Relaxed structures: FrAg3S2

In FrAg3S2, one S atom in 12 was replaced by P, Cl or Se. All runs used one cell of 36 atoms, in which the atoms and the lattice relaxed.

FrAg3S2 (P-3m1), relaxed in r2SCAN+D3(BJ)-ATM:
{"group": "P-3m1", "cell": {"a": 5.928, "c": 6.072}, "sites": [["Ag", "3f", 0, 0.5, 0.5], ["Fr", "1a", 0, 0, 0], ["S", "2d", "1/3", "2/3", 0.7725]]}

P substituting for S in FrAg3S2 (P-3m1), 1 in 12, spin-polarized, relaxed in r2SCAN:
{"group": "P31m", "cell": {"a": 10.223, "c": 12.959}, "sites": [["Ag", "3c", 0, 0.1627, 0.7456], ["Ag", "3c", 0, 0.1667, 0.2502], ["Ag", "6d", 0.1665, 0.5001, 0.2511], ["Ag", "6d", 0.1672, 0.4977, 0.7503], ["Fr", "3c", 0, 0.665, 0.0022], ["Fr", "3c", 0, 0.6681, 0.5001], ["P", "1a", 0, 0, 0.8781], ["S", "1a", 0, 0, 0.3789], ["S", "2b", "1/3", "2/3", 0.38], ["S", "2b", "1/3", "2/3", 0.8783], ["S", "3c", 0, 0.334, 0.1219], ["S", "3c", 0, 0.3372, 0.6195]]}

P substituting for S in FrAg3S2 (P-3m1), 1 in 12, spin-polarized, relaxed in PBEsol:
{"group": "P31m", "cell": {"a": 10.064, "c": 12.734}, "sites": [["Ag", "3c", 0, 0.1643, 0.7479], ["Ag", "3c", 0, 0.1668, 0.2496], ["Ag", "6d", 0.1666, 0.5002, 0.2507], ["Ag", "6d", 0.1673, 0.4979, 0.7503], ["Fr", "3c", 0, 0.6671, 0.0009], ["Fr", "3c", 0, 0.6681, 0.5004], ["P", "1a", 0, 0, 0.881], ["S", "1a", 0, 0, 0.3799], ["S", "2b", "1/3", "2/3", 0.3812], ["S", "2b", "1/3", "2/3", 0.88], ["S", "3c", 0, 0.3343, 0.1199], ["S", "3c", 0, 0.3371, 0.6182]]}

P substituting for S in FrAg3S2 (P-3m1), 1 in 12, spin-polarized, relaxed in r2SCAN+D3(BJ)-ATM:
{"group": "P31m", "cell": {"a": 10.208, "c": 12.336}, "sites": [["Ag", "3c", 0, 0.1628, 0.7466], ["Ag", "3c", 0, "1/6", 0.2499], ["Ag", "6d", 0.1665, 0.5001, 0.2509], ["Ag", "6d", 0.1671, 0.4978, 0.7503], ["Fr", "3c", 0, 0.6644, 0.0019], ["Fr", "3c", 0, 0.668, 0.5001], ["P", "1a", 0, 0, 0.8856], ["S", "1a", 0, 0, 0.3849], ["S", "2b", "1/3", "2/3", 0.3859], ["S", "2b", "1/3", "2/3", 0.8845], ["S", "3c", 0, 0.3339, 0.1154], ["S", "3c", 0, 0.3367, 0.6134]]}

Cl substituting for S in FrAg3S2 (P-3m1), 1 in 12, spin-polarized, relaxed in r2SCAN:
{"group": "P31m", "cell": {"a": 10.243, "c": 12.961}, "sites": [["Ag", "3c", 0, 0.1547, 0.7283], ["Ag", "3c", 0, 0.167, 0.2482], ["Ag", "6d", 0.1659, 0.5002, 0.7543], ["Ag", "6d", 0.1664, 0.5008, 0.2506], ["Cl", "1a", 0, 0, 0.9097], ["Fr", "3c", 0, 0.6665, 0.0021], ["Fr", "3c", 0, 0.6714, 0.4983], ["S", "1a", 0, 0, 0.3763], ["S", "2b", "1/3", "2/3", 0.3794], ["S", "2b", "1/3", "2/3", 0.8829], ["S", "3c", 0, 0.3355, 0.1214], ["S", "3c", 0, 0.3471, 0.6218]]}

Cl substituting for S in FrAg3S2 (P-3m1), 1 in 12, spin-polarized, relaxed in PBEsol:
{"group": "P31m", "cell": {"a": 10.085, "c": 12.791}, "sites": [["Ag", "3c", 0, 0.156, 0.7281], ["Ag", "3c", 0, 0.1671, 0.2483], ["Ag", "6d", 0.1661, 0.4999, 0.7543], ["Ag", "6d", 0.1664, 0.5009, 0.2509], ["Cl", "1a", 0, 0, 0.9066], ["Fr", "3c", 0, 0.6673, 0.0021], ["Fr", "3c", 0, 0.6721, 0.4987], ["S", "1a", 0, 0, 0.3775], ["S", "2b", "1/3", "2/3", 0.3809], ["S", "2b", "1/3", "2/3", 0.884], ["S", "3c", 0, 0.3357, 0.1205], ["S", "3c", 0, 0.348, 0.6205]]}

Cl substituting for S in FrAg3S2 (P-3m1), 1 in 12, spin-polarized, relaxed in r2SCAN+D3(BJ)-ATM:
{"group": "P31m", "cell": {"a": 10.234, "c": 12.325}, "sites": [["Ag", "3c", 0, 0.1547, 0.7303], ["Ag", "3c", 0, 0.167, 0.2475], ["Ag", "6d", 0.1661, 0.4997, 0.7542], ["Ag", "6d", 0.1664, 0.5008, 0.2503], ["Cl", "1a", 0, 0, 0.9195], ["Fr", "3c", 0, 0.6665, 0.0012], ["Fr", "3c", 0, 0.6707, 0.498], ["S", "1a", 0, 0, 0.3819], ["S", "2b", "1/3", "2/3", 0.3855], ["S", "2b", "1/3", "2/3", 0.8888], ["S", "3c", 0, 0.3357, 0.1147], ["S", "3c", 0, 0.3451, 0.6159]]}

Se substituting for S in FrAg3S2 (P-3m1), 1 in 12, relaxed in r2SCAN:
{"group": "P31m", "cell": {"a": 10.287, "c": 12.826}, "sites": [["Ag", "3c", 0, 0.1661, 0.2515], ["Ag", "3c", 0, 0.167, 0.749], ["Ag", "6d", 0.1667, 0.4997, 0.7477], ["Ag", "6d", 0.1667, 0.4993, 0.2505], ["Fr", "3c", 0, 0.6587, 0.0022], ["Fr", "3c", 0, 0.6664, 0.4996], ["S", "1a", 0, 0, 0.3813], ["S", "2b", "1/3", "2/3", 0.3793], ["S", "2b", "1/3", "2/3", 0.8769], ["S", "3c", 0, 0.3316, 0.1216], ["S", "3c", 0, 0.3329, 0.6185], ["Se", "1a", 0, 0, 0.89]]}

Se substituting for S in FrAg3S2 (P-3m1), 1 in 12, relaxed in PBEsol:
{"group": "P31m", "cell": {"a": 10.123, "c": 12.665}, "sites": [["Ag", "3c", 0, 0.1663, 0.2507], ["Ag", "3c", 0, 0.1672, 0.7492], ["Ag", "6d", 0.1666, 0.5, 0.7485], ["Ag", "6d", 0.1667, 0.4995, 0.2502], ["Fr", "3c", 0, 0.6608, 0.0016], ["Fr", "3c", 0, 0.6666, 0.4995], ["S", "1a", 0, 0, 0.3813], ["S", "2b", "1/3", "2/3", 0.3803], ["S", "2b", "1/3", "2/3", 0.8788], ["S", "3c", 0, 0.3322, 0.1201], ["S", "3c", 0, 0.3335, 0.618], ["Se", "1a", 0, 0, 0.891]]}

Se substituting for S in FrAg3S2 (P-3m1), 1 in 12, relaxed in r2SCAN+D3(BJ)-ATM:
{"group": "P31m", "cell": {"a": 10.272, "c": 12.216}, "sites": [["Ag", "3c", 0, 0.1659, 0.2521], ["Ag", "3c", 0, 0.167, 0.7488], ["Ag", "6d", 0.1667, 0.4997, 0.7474], ["Ag", "6d", 0.1668, 0.4991, 0.2506], ["Fr", "3c", 0, 0.6587, 0.0022], ["Fr", "3c", 0, 0.6664, 0.4996], ["S", "1a", 0, 0, 0.3881], ["S", "2b", "1/3", "2/3", 0.3855], ["S", "2b", "1/3", "2/3", 0.8827], ["S", "3c", 0, 0.3311, 0.1157], ["S", "3c", 0, 0.3329, 0.6119], ["Se", "1a", 0, 0, 0.8966]]}
